Relaxed point defects in Rb2Os2O9 (P-1)

Each is one defect in a periodic cell, named by the atoms that it adds and removes. Nearby atoms may have rearranged, and its site needn't be the most stable one. Unless it was free, the lattice is the bulk crystal's, which may come from another functional.

One O vacancy (O53Os12Rb12, net moment 2 μB), relaxed in r2SCAN:
77
Lattice="-8.6279 7.3112 0.0022 -0.2269 -5.1081 -10.329 -9.2255 -12.424 -10.3288" pbc="T T T"
Rb -11.006 -14.641 -18.73
O -13.007 -12.484 -18.139
O -8.249 -14.527 -17.377
Rb -11.034 -10.357 -17.355
Os -7.723 -13.181 -16.421
O -8.797 -11.814 -16.304
O -11.819 -13.188 -16.155
O -13.234 -8.63 -16.16
O -14.655 -5.79 -16.038
O -15.397 -9.398 -15.023
O -10.768 -6.807 -14.955
O -6.517 -10.289 -14.921
O -16.82 -6.511 -14.862
Os -7.903 -9.267 -14.818
O -12.508 -10.548 -14.684
Os -13.709 -9.286 -14.609
O -9.298 -9.925 -14.029
O -7.455 -7.904 -13.853
Rb -10.64 -12.452 -13.671
Rb -13.182 -4.931 -13.713
O -13.293 -7.919 -13.628
O -11.268 -2.928 -12.942
Rb -4.58 -7.999 -12.354
Rb -10.503 -7.859 -12.292
O -6.376 -10.449 -11.942
O -12.054 -10.344 -11.859
O -8.342 -12.391 -11.796
O -8.986 -3.099 -11.85
O -5.146 -5.07 -11.654
O -11.127 -5.114 -11.636
O -8.215 -6.269 -11.158
Os -10.514 -3.562 -11.176
Os -4.581 -3.506 -11.196
O -2.371 -6.244 -11.114
O -14.235 -6.055 -11.067
Os -7.69 -11.02 -10.976
O -8.966 -9.863 -10.833
O -11.654 -2.409 -10.553
O -5.75 -2.358 -10.619
O -6.505 -7.899 -10.16
O -12.444 -7.721 -10.222
O -9.204 -0.499 -10.216
Os -7.606 -6.682 -9.576
O -9.877 -4.013 -9.619
O -3.964 -3.903 -9.616
Os -13.579 -6.601 -9.542
Os -10.318 0.665 -9.549
O -15.713 -3.965 -9.38
O -6.978 -5.122 -9.169
O -1.044 -5.072 -9.192
O -12.96 -5.088 -8.973
O -9.151 -7.131 -8.925
O -6.089 0.225 -8.853
O -11.874 0.251 -8.879
Rb -7.673 -2.222 -8.5
Rb -13.467 -2.137 -8.297
O -6.889 -7.245 -7.787
O -9.609 0.067 -7.826
Rb -4.807 -5.289 -7.163
O -10.588 -2.225 -7.203
O -4.908 -2.247 -6.909
Rb -7.723 2.055 -6.947
O -8.132 -3.75 -6.106
Os -10.157 -0.924 -6.143
Os -4.319 -0.824 -6.107
O -11.355 0.322 -6.009
O -5.473 0.479 -6.04
O -1.357 -3.7 -5.883
O -8.465 -0.722 -5.807
O -3.492 -4.429 -4.688
O -4.651 -1.321 -4.454
O -9.248 1.737 -4.321
Os -10.43 3.015 -4.297
Rb -7.004 0.197 -3.391
O -9.978 4.406 -3.371
O -5.096 2.219 -2.654
Rb -7.136 4.422 -2.09
